Relaxed structures from a DFT study of Ru on Y's site in YAl3N4 (Cm)

They can include metastable forms and reference structures, such as a clean host or a free molecule. Learned potentials proposed many of the starting structures, and made any amorphous part.

A periodic cell (Al27N36RuY8, charge +2, atomic moments summing to 0.9 μB), relaxed in r2SCAN:
72
Lattice="0 -9.8123 0 9.1326 0 5.0285 -8.6343 -4.9061 5.0669" pbc="T T T"
Y 0.02 -6.617 0.013
Y 0.02 -3.21 0.012
N 0.129 -8.449 1.254
N 0.148 -4.913 1.28
N 0.13 -1.38 1.257
Al 1.907 -8.234 2.068
Al 1.849 -4.912 2.063
Al 1.909 -1.591 2.07
Al -1.403 -11.41 2.431
Al -1.404 -8.236 2.428
Al -1.345 -4.916 2.392
N -1.218 -9.823 3.433
N -1.187 -6.582 3.352
N 4.716 -4.918 3.415
N -1.187 -3.251 3.355
N 4.767 -8.205 3.455
N 4.765 -1.631 3.456
N 1.299 -8.193 3.892
N 1.286 -4.912 3.922
N 1.296 -1.633 3.892
N -4.646 -9.818 3.962
N -4.651 -6.526 3.99
N -4.651 -3.298 3.989
Al 0.418 -6.556 4.412
Al 0.417 -3.27 4.415
Al -5.526 -11.454 4.483
Al 0.403 -9.818 4.452
Al -5.526 -8.183 4.483
Al 6.359 -8.146 4.492
Al 6.334 -4.913 4.452
Al 6.358 -1.679 4.492
Al -5.514 -4.912 4.556
Y 3.223 -8.169 5.041
Y -2.667 -6.536 5.032
Y 3.209 -4.913 5.036
Y -2.671 -3.296 5.033
Y 3.22 -1.662 5.04
Y -2.713 -9.824 5.055
N -2.568 -11.48 6.384
N 3.323 -9.822 6.37
N -2.569 -8.165 6.383
N 3.311 -6.527 6.43
N -2.496 -4.916 6.442
N 3.313 -3.302 6.432
N -5.849 -11.48 6.517
N 0.096 -9.82 6.483
N -5.851 -8.157 6.516
N 5.999 -8.181 6.488
N 0.117 -6.56 6.484
N -5.749 -4.912 6.545
N 6.005 -4.913 6.488
N 0.118 -3.268 6.486
N 6.001 -1.645 6.487
Al -0.861 -11.449 7.13
Al 5.023 -9.82 7.12
Al -0.861 -8.192 7.129
Al 5.037 -6.528 7.139
Al -0.772 -4.913 7.104
Al 5.039 -3.298 7.139
Al 1.823 -13.043 7.502
Al -4.033 -11.472 7.512
Al 1.848 -9.824 7.492
Al -4.034 -8.175 7.512
Al 1.821 -6.602 7.5
Al -3.997 -4.918 7.526
N 1.976 -11.444 8.496
N 1.976 -8.203 8.495
N 1.826 -4.917 8.635
N -1.394 -11.445 9.011
N -1.394 -8.192 9.01
N -1.211 -4.911 9.107
Ru 0.515 -4.918 10.063

A periodic cell (Al27N36RuY8, charge +4, atomic moments summing to 0.8 μB), relaxed in r2SCAN:
72
Lattice="0 -9.8123 0 9.1326 0 5.0285 -8.6343 -4.9061 5.0669" pbc="T T T"
N 0.103 -8.477 1.204
N 0.105 -1.352 1.209
N 0.143 -4.913 1.29
Al 1.97 -8.227 2.08
Al 1.85 -4.914 2.067
Al 1.968 -1.602 2.079
Al -1.451 -8.212 2.42
Al -1.364 -4.913 2.381
Al -1.452 -1.612 2.421
N -1.195 -6.585 3.339
N -1.194 -3.239 3.339
N -1.188 -9.818 3.358
N 4.718 -4.916 3.415
N 4.766 -8.194 3.465
N 4.767 -1.636 3.461
N 1.3 -8.191 3.859
N 1.285 -4.912 3.919
N 1.301 -1.636 3.86
N -4.617 -9.819 3.971
N -4.655 -6.523 4.005
N -4.654 -3.306 4.004
Al 0.424 -9.82 4.424
Al 0.422 -6.555 4.386
Al 0.421 -3.272 4.387
Al -5.516 -11.446 4.482
Al -5.518 -8.194 4.485
Al 6.325 -8.084 4.522
Al 6.336 -4.916 4.456
Al 6.325 -1.744 4.52
Al -5.475 -4.913 4.597
Y -2.665 -9.826 5.046
Y -2.666 -6.533 5.049
Y 3.207 -4.92 5.039
Y -2.67 -3.301 5.049
Y -8.595 -11.489 5.074
Y 3.214 -8.16 5.055
Y -8.598 -8.147 5.076
Y 3.216 -1.666 5.051
N -2.57 -11.474 6.38
N 3.314 -9.822 6.363
N -2.57 -8.177 6.378
N 3.298 -6.518 6.445
N 3.296 -3.312 6.443
N -5.858 -11.482 6.507
N 0.087 -9.822 6.455
N -5.857 -8.159 6.509
N 5.982 -8.172 6.488
N 0.124 -6.564 6.49
N -2.475 -4.916 6.471
N 5.99 -4.912 6.49
N 0.125 -3.268 6.488
N 5.981 -1.654 6.485
N -5.736 -4.914 6.558
Al -0.737 -4.916 7.046
Al -0.863 -11.447 7.13
Al 5.003 -9.819 7.124
Al -0.863 -8.198 7.131
Al 5.021 -6.512 7.155
Al 5.018 -3.315 7.153
Al 1.811 -13 7.487
Al -4.033 -11.46 7.506
Al 1.836 -9.822 7.473
Al -4.033 -8.184 7.506
Al 1.813 -6.644 7.485
Al -3.978 -4.912 7.55
N 1.979 -11.429 8.494
N 1.976 -8.216 8.496
N 1.802 -4.912 8.732
N -1.378 -11.442 9.017
N -1.38 -8.199 9.016
N -1.166 -4.915 9.177
Ru 0.482 -4.917 10.071

A periodic cell (Al27N36RuY8, charge +1), relaxed in r2SCAN:
72
Lattice="0 -9.8123 0 9.1326 0 5.0285 -8.6343 -4.9061 5.0669" pbc="T T T"
Ru 0.046 -9.814 0.034
N 0.146 -8.378 1.291
N 0.161 -4.905 1.291
N 0.149 -1.435 1.291
Al 1.902 -8.225 2.083
Al 1.858 -4.904 2.075
Al 1.903 -1.585 2.083
Al -1.373 -11.394 2.443
Al -1.375 -8.228 2.442
Al -1.322 -4.904 2.413
N -1.179 -6.567 3.375
N 4.727 -4.906 3.428
N -1.18 -3.242 3.377
N -1.222 -9.811 3.473
N 4.772 -8.196 3.46
N 4.77 -1.616 3.462
N 1.314 -8.183 3.922
N 1.295 -4.905 3.936
N 1.31 -1.627 3.92
N -4.643 -9.81 3.971
N -4.631 -6.522 3.992
N -4.632 -3.284 3.992
Al 0.423 -6.55 4.439
Al 0.422 -3.261 4.439
Al -5.519 -11.452 4.483
Al 0.41 -9.81 4.469
Al -5.517 -8.168 4.484
Al 6.381 -8.167 4.487
Al -5.531 -4.904 4.534
Al 6.346 -4.905 4.462
Al 6.381 -1.641 4.488
Y 3.219 -4.906 5.043
Y -8.609 -11.51 5.08
Y -2.722 -9.812 5.077
Y 3.241 -8.162 5.055
Y -8.609 -8.114 5.077
Y -2.66 -6.527 5.05
Y -2.664 -3.287 5.05
Y 3.236 -1.65 5.053
N -2.555 -11.469 6.397
N 3.345 -9.813 6.381
N -2.556 -8.156 6.398
N 3.333 -6.516 6.429
N -2.493 -4.907 6.445
N 3.334 -3.295 6.429
N -5.834 -11.471 6.528
N 0.109 -9.81 6.502
N -5.833 -8.151 6.529
N 6.021 -8.18 6.502
N 0.124 -6.552 6.486
N -5.748 -4.905 6.549
N 6.027 -4.903 6.501
N 0.126 -3.258 6.486
N 6.023 -1.629 6.502
Al -0.846 -11.444 7.136
Al 5.044 -9.811 7.134
Al -0.847 -8.178 7.137
Al 5.055 -6.522 7.145
Al -0.768 -4.905 7.146
Al 5.055 -3.285 7.144
Al -4.018 -11.463 7.524
Al 1.865 -9.811 7.499
Al -4.018 -8.16 7.525
Al 1.834 -6.563 7.506
Al -3.997 -4.906 7.524
Al 1.834 -3.248 7.507
N 1.991 -11.44 8.491
N 1.992 -8.182 8.491
N 1.857 -4.906 8.596
N -1.39 -11.44 9.017
N -1.392 -8.18 9.018
N -1.216 -4.902 9.071

A periodic cell (Al27N36RuY8, charge -1, atomic moments summing to 1.7 μB), relaxed in r2SCAN:
72
Lattice="0 -9.8123 0 9.1326 0 5.0285 -8.6343 -4.9061 5.0669" pbc="T T T"
Y 0.031 -6.71 0.041
Y 0.033 -3.081 0.041
N 0.135 -4.896 1.245
N 0.127 -8.411 1.39
N 0.127 -1.381 1.392
Al 1.836 -8.261 2.101
Al 1.813 -4.894 2.058
Al 1.835 -1.528 2.102
Al -1.318 -4.894 2.399
Al -1.355 -11.353 2.461
Al -1.356 -8.246 2.459
N -1.189 -6.547 3.385
N 4.724 -4.894 3.432
N -1.192 -3.24 3.386
N 4.765 -8.173 3.468
N 4.765 -1.617 3.465
N -1.277 -9.799 3.557
N 1.278 -4.892 3.937
N -4.654 -13.084 3.992
N 1.292 -11.419 3.986
N -4.67 -9.798 3.984
N 1.29 -8.179 3.984
N -4.652 -6.515 3.993
Al -5.544 -11.448 4.485
Al 0.373 -9.8 4.517
Al -5.546 -8.151 4.487
Al 6.387 -8.193 4.489
Al 0.407 -6.542 4.451
Al -5.603 -4.895 4.541
Al 6.362 -4.894 4.475
Al 0.403 -3.243 4.451
Al 6.388 -1.594 4.489
Ru -8.38 -4.897 4.92
Y 3.239 -11.421 5.04
Y 3.236 -8.179 5.041
Y -2.681 -6.527 5.036
Y 3.208 -4.897 5.041
Y -2.686 -3.264 5.038
Y -2.774 -9.799 5.123
N -2.577 -11.469 6.419
N 3.334 -9.801 6.399
N -2.573 -8.133 6.419
N 3.349 -6.536 6.384
N -2.525 -4.896 6.394
N 3.346 -3.255 6.384
N -5.857 -11.462 6.532
N 0.084 -9.8 6.541
N 6.008 -8.176 6.528
N -5.856 -8.138 6.535
N 0.091 -6.544 6.485
N 6.011 -4.892 6.508
N 0.091 -3.244 6.486
N 6.01 -1.612 6.528
N -5.717 -4.895 6.62
Al 5.036 -9.801 7.146
Al 5.048 -6.524 7.143
Al 5.045 -3.261 7.142
Al -0.869 -11.438 7.165
Al -0.866 -8.162 7.167
Al -0.824 -4.892 7.176
Al -4.049 -11.462 7.537
Al 1.85 -9.799 7.523
Al -4.047 -8.139 7.534
Al 1.836 -6.564 7.465
Al -3.981 -4.894 7.541
Al 1.835 -3.225 7.469
N 1.974 -4.895 8.373
N 1.986 -11.432 8.476
N 1.985 -8.168 8.477
N -1.399 -11.439 9.04
N -1.4 -8.16 9.042
N -1.344 -4.893 9.032

A periodic cell (Al27N36RuY8, charge -2, atomic moments summing to 2.5 μB), relaxed in r2SCAN:
72
Lattice="0 -9.8123 0 9.1326 0 5.0285 -8.6343 -4.9061 5.0669" pbc="T T T"
N 0.15 -4.898 1.239
N 0.195 -1.443 1.326
N 0.241 -8.279 1.425
Al 1.832 -4.905 2.027
Al 1.912 -8.232 2.095
Al 1.86 -1.541 2.067
Al -1.292 -8.235 2.411
Al -1.288 -4.901 2.397
Al -1.281 -1.555 2.397
N 4.789 -8.177 3.437
N -1.172 -6.547 3.391
N 4.72 -4.905 3.425
N -1.175 -3.244 3.376
N 4.723 -1.66 3.447
N -1.211 -9.805 3.497
N 1.297 -4.902 3.915
N 1.312 -11.429 3.964
N -4.632 -9.812 3.97
N 1.358 -8.175 4
N -4.633 -6.532 3.981
N -4.638 -3.276 3.982
Al 0.428 -6.551 4.441
Al 6.353 -4.9 4.449
Al 0.419 -3.256 4.431
Al -5.521 -11.45 4.492
Al 0.424 -9.796 4.484
Al -5.52 -8.171 4.479
Al 6.464 -8.207 4.457
Al -5.58 -4.908 4.546
Al 6.362 -1.652 4.456
Ru 8.854 -9.628 4.887
Y -2.673 -6.558 5.005
Y 3.217 -4.899 5.033
Y -2.672 -3.274 5.002
Y -2.716 -9.809 5.071
Y 3.301 -8.171 5.053
Y -8.6 -8.005 5.075
Y 3.228 -1.649 5.058
N -2.529 -4.918 6.331
N -2.546 -11.467 6.381
N 3.366 -9.815 6.396
N -2.557 -8.164 6.409
N 3.354 -6.523 6.402
N 3.34 -3.288 6.412
N -5.785 -11.449 6.529
N 0.116 -9.809 6.517
N -5.816 -8.163 6.506
N 6.018 -8.171 6.527
N 0.122 -6.551 6.479
N 6.029 -4.902 6.503
N 0.111 -3.27 6.472
N 6.022 -1.637 6.505
N -5.692 -4.901 6.578
Al -0.843 -11.448 7.136
Al 5.074 -9.813 7.132
Al -0.847 -8.173 7.15
Al 5.062 -6.528 7.138
Al -0.824 -4.922 7.113
Al 5.054 -3.277 7.138
Al -4.008 -11.462 7.518
Al 1.88 -9.814 7.517
Al -4.053 -8.17 7.508
Al 1.864 -6.525 7.534
Al -3.952 -4.916 7.526
Al 1.844 -3.309 7.564
N 2.02 -11.444 8.477
N 2.015 -8.18 8.471
N 1.974 -4.93 8.524
N -1.526 -4.977 8.872
N -1.426 -11.404 8.977
N -1.409 -8.187 9.011
Y 0.506 -11.622 10.082

A periodic cell (Al27N36RuY8, charge -2, atomic moments summing to 2.6 μB), relaxed in r2SCAN:
72
Lattice="0 -9.8123 0 9.1326 0 5.0285 -8.6343 -4.9061 5.0669" pbc="T T T"
N 0.122 -4.891 1.267
N 0.12 -8.296 1.394
N 0.121 -1.485 1.396
N 2.924 -9.798 1.682
Al 1.833 -8.238 2.089
Al 1.805 -4.891 2.064
Al 1.834 -1.545 2.09
Al -1.338 -4.889 2.413
Al -1.364 -11.376 2.451
Al -1.363 -8.212 2.45
N -1.24 -6.53 3.416
N 4.715 -4.89 3.441
N -1.24 -3.246 3.414
N -1.263 -9.795 3.518
N 4.792 -8.147 3.468
N 4.794 -1.632 3.469
N 1.256 -4.889 3.941
N -4.685 -13.083 3.975
N 1.267 -11.429 3.987
N -4.671 -9.793 3.964
N 1.267 -8.162 3.984
N -4.686 -6.504 3.976
Al -5.553 -11.447 4.467
Al 0.373 -9.795 4.496
Al 6.408 -8.194 4.488
Al -5.555 -8.141 4.468
Al 0.37 -6.538 4.459
Al -5.746 -4.89 4.486
Al 6.353 -4.889 4.473
Al 0.367 -3.24 4.459
Al 6.412 -1.582 4.488
Y 3.232 -11.412 4.998
Y 3.232 -8.177 4.997
Ru -8.221 -4.891 5.032
Y 3.19 -4.891 5.043
Y -8.593 -11.579 5.076
Y -2.769 -9.796 5.083
Y -8.594 -8.013 5.078
Y -2.735 -6.504 5.055
Y -2.734 -3.278 5.054
N 3.355 -6.556 6.345
N 3.353 -3.224 6.344
N -2.585 -11.446 6.401
N 3.341 -9.794 6.366
N -2.585 -8.147 6.401
N -2.514 -4.892 6.416
N -5.846 -11.446 6.535
N 0.076 -9.795 6.52
N 6.013 -8.167 6.531
N -5.846 -8.147 6.535
N 0.074 -6.559 6.468
N 6 -4.888 6.5
N 0.071 -3.221 6.469
N 6.012 -1.609 6.527
Al -0.876 -11.431 7.147
Al 5.036 -9.794 7.126
Al -0.875 -8.158 7.145
Al 5.033 -6.524 7.134
Al 5.031 -3.252 7.134
Al -0.795 -4.89 7.205
Al 1.828 -6.558 7.432
Al 1.828 -3.219 7.433
Al -4.044 -11.444 7.532
Al 1.855 -9.794 7.484
Al -4.044 -8.147 7.534
Al -3.963 -4.89 7.574
N 1.939 -4.889 8.205
N 1.989 -11.417 8.44
N 1.988 -8.171 8.441
N -1.398 -11.423 9.026
N -1.398 -8.166 9.026
N -1.34 -4.885 9.036

A periodic cell (Al54N72RuY17, charge -1, atomic moments summing to 1.6 μB), relaxed in r2SCAN:
144
Lattice="-6.4205 -3.2708 -10.0826 -5.9223 -11.4476 0.0128 -11.8446 6.5415 0.0256" pbc="T T T"
Y -12.319 -11.693 -10.068
Y -18.283 -9.808 -10.053
Y -12.326 -8.273 -10.066
Y -18.273 -6.516 -10.054
Y -18.252 -3.176 -10.052
N -12.183 -9.947 -8.761
N -18.122 -1.497 -8.751
N -12.133 -13.301 -8.671
N -18.074 -8.165 -8.72
N -12.193 -6.598 -8.739
N -18.101 -4.856 -8.737
N -12.2 -3.289 -8.733
N -12.183 -0.008 -8.728
N -18.14 1.858 -8.655
N -15.428 -9.832 -8.597
N -21.279 -8.176 -8.555
N -9.532 -8.196 -8.621
N -15.436 -6.536 -8.599
N -21.35 -4.937 -8.587
N -9.532 -4.916 -8.617
N -15.454 -3.238 -8.604
N -9.504 -1.664 -8.623
N -15.454 0.052 -8.601
Al -10.489 -9.863 -8.003
Al -16.379 -8.185 -7.976
Al -10.488 -6.563 -7.995
Al -16.404 -4.884 -7.984
Al -10.49 -3.285 -7.992
Al -16.429 -1.57 -7.991
Al -10.469 -0.019 -7.993
Al -16.433 1.733 -7.966
Al -22.303 -6.609 -7.942
Al -13.648 -9.872 -7.635
Al -19.549 -8.174 -7.598
Al -13.671 -6.565 -7.625
Al -19.582 -4.893 -7.621
Al -7.763 -4.844 -7.613
Al -13.682 -3.269 -7.623
Al -7.713 -1.724 -7.627
Al -19.591 -1.591 -7.629
Al -13.676 0.013 -7.622
N -19.459 -3.243 -6.651
N -13.521 -11.504 -6.647
N -13.541 -8.217 -6.646
N -19.436 -6.527 -6.63
N -7.631 -6.508 -6.649
N -13.561 -4.921 -6.638
N -13.555 -1.629 -6.634
N -13.51 1.637 -6.626
N -7.672 -3.274 -6.539
N -11.039 -9.828 -6.121
N -16.945 -8.179 -6.104
N -11.057 -6.551 -6.121
N -16.965 -4.889 -6.116
N -11.075 -3.279 -6.126
N -5.094 -1.65 -6.086
N -16.975 -1.609 -6.118
N -11.028 -0.016 -6.117
N -16.964 1.649 -6.077
Al -11.917 -11.472 -5.607
Al -11.931 -8.196 -5.611
Al -17.836 -6.537 -5.598
Al -6.019 -6.518 -5.618
Al -11.951 -4.917 -5.61
Al -6.021 -3.269 -5.577
Al -17.857 -3.248 -5.611
Al -11.944 -1.635 -5.606
Al -11.909 1.628 -5.596
Y -9.1 -9.807 -5.045
Y -15.024 -8.167 -5.007
Y -20.921 -6.545 -4.998
Y -9.123 -6.53 -5.035
Y -15.054 -4.899 -5.008
Y -9.179 -3.268 -4.981
Y -15.056 -1.633 -5.017
Y -9.09 -0.007 -5.041
Y -15.025 1.637 -5.026
N -8.961 -11.439 -3.686
N -8.986 -8.17 -3.692
N -8.989 -4.917 -3.656
N -14.925 -3.267 -3.657
N -8.983 -1.618 -3.658
N -14.903 0.003 -3.672
N -8.982 1.633 -3.687
N -14.895 3.262 -3.667
N -12.244 -8.176 -3.554
N -18.158 -6.549 -3.577
N -14.931 -6.526 -3.647
N -6.318 -6.532 -3.573
N -12.246 -4.908 -3.555
N -18.163 -3.253 -3.582
N -12.238 -1.642 -3.556
N -6.313 0.001 -3.567
N -12.228 1.627 -3.563
N -6.313 -3.268 -3.539
Al -7.278 -8.168 -2.944
Al -13.221 -6.532 -2.917
Al -19.081 -4.908 -2.93
Al -7.278 -4.904 -2.929
Al -13.218 -3.274 -2.92
Al -7.274 -1.633 -2.929
Al -13.199 -0.003 -2.928
Al -7.279 1.636 -2.941
Al -13.191 3.26 -2.925
Al -10.454 -8.187 -2.568
Al -10.473 -4.918 -2.554
Al -4.533 -3.27 -2.581
Al -16.426 -3.244 -2.55
Al -10.47 -1.626 -2.557
Al -16.391 0.009 -2.558
Al -4.531 -0.004 -2.601
Al -10.466 1.639 -2.571
Al -16.431 -6.533 -2.536
N -10.302 -9.832 -1.59
N -10.351 -6.556 -1.57
N -16.354 -4.869 -1.569
N -4.417 -4.9 -1.599
N -10.346 -3.272 -1.578
N -16.264 -1.609 -1.578
N -4.395 -1.627 -1.604
N -10.338 0.005 -1.581
N -10.344 3.264 -1.592
N -7.835 -8.18 -1.081
N -13.798 -6.516 -1.054
N -7.844 -4.913 -1.06
N -13.786 -3.279 -1.056
N -7.834 -1.631 -1.057
N -13.756 -0.004 -1.062
N -1.864 -0.043 -1.135
N -7.832 1.647 -1.069
N -13.759 3.251 -1.065
Al -8.665 -9.843 -0.567
Al -8.719 -6.564 -0.551
Al -8.724 -3.275 -0.551
Al -2.764 -1.643 -0.584
Al -8.724 0.009 -0.553
Al -8.742 3.281 -0.557
Al -14.714 -4.89 -0.504
Al -14.654 -1.629 -0.548
Al -14.642 1.637 -0.55
Ru -17.822 -4.911 -0.117
Y -5.89 -1.673 0.011
Y -5.887 1.625 0.002
Y -11.838 3.517 0.023

A periodic cell (Al54N72RuY17, charge +1), relaxed in r2SCAN:
144
Lattice="-6.4205 -3.2708 -10.0826 -5.9223 -11.4476 0.0128 -11.8446 6.5415 0.0256" pbc="T T T"
Y -12.325 -8.235 -10.068
Y -18.261 -6.522 -10.055
Y -18.248 -3.211 -10.053
Y -12.324 -11.601 -10.04
Y -18.267 -9.805 -10.048
Y -18.24 0.154 -10.029
N -12.181 -13.373 -8.759
N -18.109 1.929 -8.751
N -12.18 -9.905 -8.749
N -18.086 -8.162 -8.71
N -12.187 -6.575 -8.732
N -18.12 -4.873 -8.717
N -12.204 -3.284 -8.735
N -18.11 -1.541 -8.736
N -12.194 -0.008 -8.725
N -15.436 -9.822 -8.6
N -21.279 -8.174 -8.555
N -9.524 -8.191 -8.618
N -15.44 -6.535 -8.601
N -21.388 -4.945 -8.586
N -9.515 -4.903 -8.624
N -15.454 -3.252 -8.605
N -9.515 -1.651 -8.626
N -15.471 0.046 -8.604
Al -10.483 -9.84 -7.989
Al -16.385 -8.176 -7.972
Al -22.296 -6.621 -7.957
Al -10.486 -6.558 -7.988
Al -16.409 -4.893 -7.978
Al -10.506 -3.279 -7.988
Al -16.409 -1.602 -7.979
Al -10.486 -0.003 -7.986
Al -16.38 1.724 -7.975
Al -13.663 -9.845 -7.639
Al -19.541 -8.17 -7.574
Al -13.673 -6.555 -7.625
Al -19.596 -4.9 -7.601
Al -7.767 -4.826 -7.636
Al -13.684 -3.274 -7.619
Al -7.767 -1.72 -7.636
Al -19.595 -1.606 -7.628
Al -13.677 0.009 -7.612
N -13.512 -11.509 -6.692
N -7.595 -6.484 -6.707
N -13.542 -8.208 -6.639
N -19.46 -6.528 -6.594
N -13.558 -4.92 -6.629
N -7.668 -3.272 -6.571
N -19.476 -3.242 -6.626
N -13.566 -1.633 -6.63
N -13.528 1.636 -6.616
N -11.037 -9.826 -6.117
N -16.955 -8.175 -6.095
N -11.036 -6.549 -6.113
N -16.971 -4.893 -6.105
N -11.073 -3.276 -6.127
N -16.965 -1.619 -6.11
N -5.115 -1.649 -6.147
N -11.033 -0.011 -6.112
N -16.97 1.656 -6.129
Al -11.922 -11.463 -5.628
Al -11.926 -8.188 -5.605
Al -17.843 -6.537 -5.589
Al -11.944 -4.919 -5.604
Al -17.855 -3.253 -5.609
Al -6.026 -3.267 -5.597
Al -11.948 -1.636 -5.605
Al -17.845 0.02 -5.612
Al -11.918 1.628 -5.588
Y -9.085 -6.534 -5.057
Y -9.085 0 -5.059
Y -9.112 -9.82 -5.015
Y -15.027 -8.16 -5.005
Y -20.96 -6.535 -4.983
Y -15.052 -4.907 -5.008
Y -9.176 -3.269 -4.991
Y -15.047 -1.655 -4.997
Y -15.041 1.633 -5.019
N -8.974 -8.168 -3.693
N -8.985 -4.925 -3.674
N -8.984 -1.611 -3.679
N -14.909 -0.006 -3.669
N -8.984 1.634 -3.694
N -14.888 3.269 -3.667
N -8.931 -11.447 -3.626
N -12.242 -8.174 -3.55
N -14.937 -6.52 -3.62
N -6.311 -6.529 -3.587
N -12.248 -4.912 -3.553
N -14.942 -3.299 -3.618
N -6.3 -3.262 -3.559
N -12.252 -1.651 -3.556
N -6.298 -0.001 -3.58
N -12.232 1.626 -3.556
N -18.138 -6.545 -3.538
N -18.145 -3.26 -3.546
Al -7.272 -8.155 -2.941
Al -13.211 -6.532 -2.909
Al -19.052 -4.905 -2.943
Al -7.277 -4.9 -2.938
Al -13.214 -3.287 -2.911
Al -7.279 -1.632 -2.942
Al -13.201 -0.009 -2.927
Al -7.28 1.638 -2.947
Al -13.187 3.253 -2.919
Al -10.454 -8.174 -2.574
Al -10.468 -4.92 -2.564
Al -4.525 -3.265 -2.578
Al -10.471 -1.632 -2.57
Al -16.392 0.016 -2.558
Al -4.536 0.001 -2.584
Al -10.467 1.619 -2.574
Al -16.422 -6.591 -2.54
Al -16.428 -3.22 -2.541
N -10.292 -9.823 -1.581
N -10.342 -6.553 -1.573
N -4.408 -4.893 -1.597
N -10.345 -3.274 -1.59
N -16.284 -1.609 -1.556
N -4.367 -1.617 -1.586
N -10.34 -0.006 -1.585
N -10.356 3.245 -1.572
N -16.406 -4.905 -1.439
N -7.816 -8.167 -1.068
N -7.835 -4.904 -1.07
N -7.832 -1.632 -1.073
N -13.76 -0.01 -1.056
N -7.836 1.642 -1.076
N -13.797 -6.521 -1.042
N -13.797 -3.29 -1.041
N -1.769 0.001 -1.027
N -13.735 3.261 -1.047
Al -8.719 -6.54 -0.553
Al -8.725 -3.271 -0.561
Al -8.725 0.001 -0.56
Al -8.734 3.269 -0.553
Al -8.7 -9.782 -0.536
Al -14.653 -4.903 -0.458
Al -2.775 -1.666 -0.542
Al -14.657 -1.631 -0.538
Al -14.638 1.632 -0.542
Ru -17.796 -4.903 -0.093
Y -5.901 -1.661 0.007
Y -5.9 1.628 0.002

A periodic cell (Al54N72RuY17, charge +3, atomic moments summing to 1.7 μB), relaxed in r2SCAN:
144
Lattice="-6.4205 -3.2708 -10.0826 -5.9223 -11.4476 0.0128 -11.8446 6.5415 0.0256" pbc="T T T"
Y -12.315 -11.506 -10.049
Y -18.228 0.058 -10.04
N -12.199 -13.363 -8.843
N -18.125 1.916 -8.836
N -12.179 -9.853 -8.749
N -18.098 -8.165 -8.721
N -12.189 -6.554 -8.735
N -18.123 -4.89 -8.713
N -12.205 -3.28 -8.743
N -18.106 -1.593 -8.735
N -12.198 -0.008 -8.741
N -15.442 -9.813 -8.614
N -21.297 -8.174 -8.564
N -9.522 -8.186 -8.627
N -15.441 -6.536 -8.617
N -21.399 -4.934 -8.601
N -9.518 -4.905 -8.633
N -15.449 -3.264 -8.62
N -9.521 -1.64 -8.636
N -15.48 0.029 -8.625
Al -10.48 -9.814 -7.989
Al -16.391 -8.168 -7.984
Al -22.222 -6.587 -7.958
Al -10.498 -6.566 -7.986
Al -16.404 -4.902 -7.986
Al -10.521 -3.275 -7.991
Al -16.399 -1.635 -7.983
Al -10.501 0.019 -7.992
Al -16.302 1.684 -7.98
Al -13.676 -9.815 -7.652
Al -19.53 -8.172 -7.568
Al -13.678 -6.545 -7.63
Al -19.588 -4.897 -7.595
Al -7.82 -4.854 -7.646
Al -13.686 -3.279 -7.628
Al -7.824 -1.69 -7.649
Al -19.602 -1.628 -7.639
Al -13.666 -0.003 -7.616
N -13.505 -11.504 -6.731
N -7.583 -6.486 -6.742
N -7.627 -3.27 -6.659
N -13.545 -8.197 -6.639
N -19.485 -6.529 -6.588
N -13.556 -4.915 -6.629
N -19.483 -3.244 -6.614
N -13.56 -1.639 -6.642
N -13.547 1.629 -6.628
N -5.117 -1.644 -6.205
N -16.969 1.653 -6.191
N -11.033 -9.822 -6.125
N -16.969 -8.174 -6.107
N -11.029 -6.549 -6.117
N -16.97 -4.898 -6.108
N -11.052 -3.276 -6.131
N -16.953 -1.626 -6.116
N -11.036 -0.005 -6.124
Al -11.92 -11.453 -5.651
Al -11.927 -8.183 -5.606
Al -17.847 -6.536 -5.603
Al -11.936 -4.918 -5.606
Al -17.848 -3.256 -5.621
Al -6.007 -3.266 -5.638
Al -11.939 -1.638 -5.612
Al -17.836 0.01 -5.636
Al -11.927 1.628 -5.597
Y -9.074 -6.544 -5.07
Y -9.085 0.011 -5.082
Y -9.116 -9.832 -5.002
Y -15.037 -8.148 -5.015
Y -15.049 -4.909 -5.009
Y -9.136 -3.27 -5.029
Y -15.028 -1.663 -5.002
Y -3.21 -1.616 -5.01
Y -15.049 1.634 -5.024
N -8.965 -8.17 -3.696
N -8.979 -4.92 -3.707
N -8.978 -1.612 -3.717
N -14.906 -0.007 -3.683
N -8.979 1.638 -3.714
N -14.881 3.275 -3.678
N -8.896 -11.449 -3.589
N -12.235 -8.172 -3.553
N -14.942 -6.515 -3.609
N -6.303 -6.527 -3.613
N -12.25 -4.911 -3.56
N -14.948 -3.305 -3.602
N -6.286 -3.259 -3.605
N -12.256 -1.654 -3.572
N -6.274 -0.001 -3.598
N -12.23 1.626 -3.567
N -18.123 -6.546 -3.527
N -18.13 -3.259 -3.535
Al -7.266 -8.148 -2.951
Al -19.01 -4.905 -2.965
Al -7.272 -4.898 -2.963
Al -7.274 -1.629 -2.97
Al -7.274 1.641 -2.965
Al -13.203 -6.529 -2.916
Al -13.205 -3.289 -2.916
Al -13.196 -0.011 -2.94
Al -13.183 3.246 -2.931
Al -10.451 -8.166 -2.583
Al -16.426 -6.631 -2.558
Al -10.463 -4.914 -2.59
Al -4.52 -3.263 -2.593
Al -16.434 -3.181 -2.557
Al -10.465 -1.638 -2.599
Al -16.389 0.028 -2.578
Al -4.521 0.004 -2.577
Al -10.462 1.603 -2.597
N -10.269 -9.822 -1.575
N -10.332 -6.545 -1.591
N -4.403 -4.889 -1.612
N -10.34 -3.273 -1.614
N -16.288 -1.594 -1.556
N -4.346 -1.617 -1.582
N -10.335 -0.014 -1.608
N -10.358 3.229 -1.576
N -16.428 -4.904 -1.354
N -7.797 -8.153 -1.07
N -7.828 -4.897 -1.096
N -7.825 -1.633 -1.104
N -13.754 -0.012 -1.067
N -7.833 1.638 -1.095
N -13.801 -6.521 -1.044
N -13.798 -3.29 -1.039
N -1.666 0.003 -0.957
N -13.718 3.252 -1.05
Al -8.719 -6.518 -0.568
Al -8.722 -3.266 -0.585
Al -8.721 -0.005 -0.583
Al -8.724 3.257 -0.569
Al -8.712 -9.728 -0.513
Al -2.788 -1.716 -0.518
Al -14.647 -1.624 -0.548
Al -14.638 1.619 -0.55
Al -14.609 -4.904 -0.443
Y -11.835 -6.536 0.018
Ru -17.756 -4.904 -0.001
Y -5.906 -4.924 -0.003
Y -11.824 -3.255 0.014
Y -5.91 -1.649 -0.005
Y -11.816 0.019 0.012
Y -5.905 1.628 -0.01
